Relaxed crystal structures

ZnIn2SnN4 (P-42m), relaxed in r2SCAN:
{"group": "P-42m", "cell": {"a": 4.874, "c": 4.891}, "sites": [["Zn", "1a", 0, 0, 0], ["Sn", "1d", 0.5, 0.5, 0], ["In", "2f", 0.5, 0, 0.5], ["N", "4n", 0.2485, 0.2485, 0.2354]]}

ZnInSnN3 (Cm), relaxed in r2SCAN:
{"group": "Im", "cell": {"a": 10.312, "b": 3.433, "c": 4.808, "beta": 89.97}, "sites": [["In", "2a", 0, 0, 0], ["Zn", "2a", 0.3391, 0, 0.0059], ["Sn", "2a", 0.675, 0, -0.0062], ["N", "2a", 0.5044, 0, 0.7684], ["N", "2a", 0.8333, 0, 0.7363], ["N", "2a", 0.1765, 0, 0.7449]]}

ZnInSnN3 (Cm), relaxed in r2SCANh:
{"group": "Im", "cell": {"a": 10.283, "b": 3.423, "c": 4.795, "beta": 89.96}, "sites": [["In", "2a", 0, 0, 0], ["Zn", "2a", 0.3391, 0, 0.0056], ["Sn", "2a", 0.6749, 0, -0.0062], ["N", "2a", 0.505, 0, 0.7677], ["N", "2a", 0.8332, 0, 0.7376], ["N", "2a", 0.176, 0, 0.7439]]}

ZnInSnN3 (Cc), relaxed in r2SCAN:
{"group": "Cc", "cell": {"a": 10.324, "b": 5.932, "c": 5.553, "beta": 89.96}, "sites": [["In", "4a", 0, 0.3273, 0], ["Zn", "4a", 0.3381, 0.3397, 0.0032], ["Sn", "4a", 0.6747, 0.3267, -0.0023], ["N", "4a", 0.0039, 0.3232, 0.3906], ["N", "4a", 0.3323, 0.3425, 0.3696], ["N", "4a", 0.6765, 0.3403, 0.3745]]}

ZnInSnN3 (C222), relaxed in r2SCAN:
{"group": "C222", "cell": {"a": 14.566, "b": 4.844, "c": 4.818}, "sites": [["In", "2a", 0, 0, 0], ["In", "2c", 0.5, 0, 0.5], ["Zn", "4e", 0.3301, 0, 0], ["Sn", "4f", 0.1696, 0, 0.5], ["N", "8l", 0.0898, 0.2515, 0.2476], ["N", "4k", 0.25, 0.25, 0.7525]]}
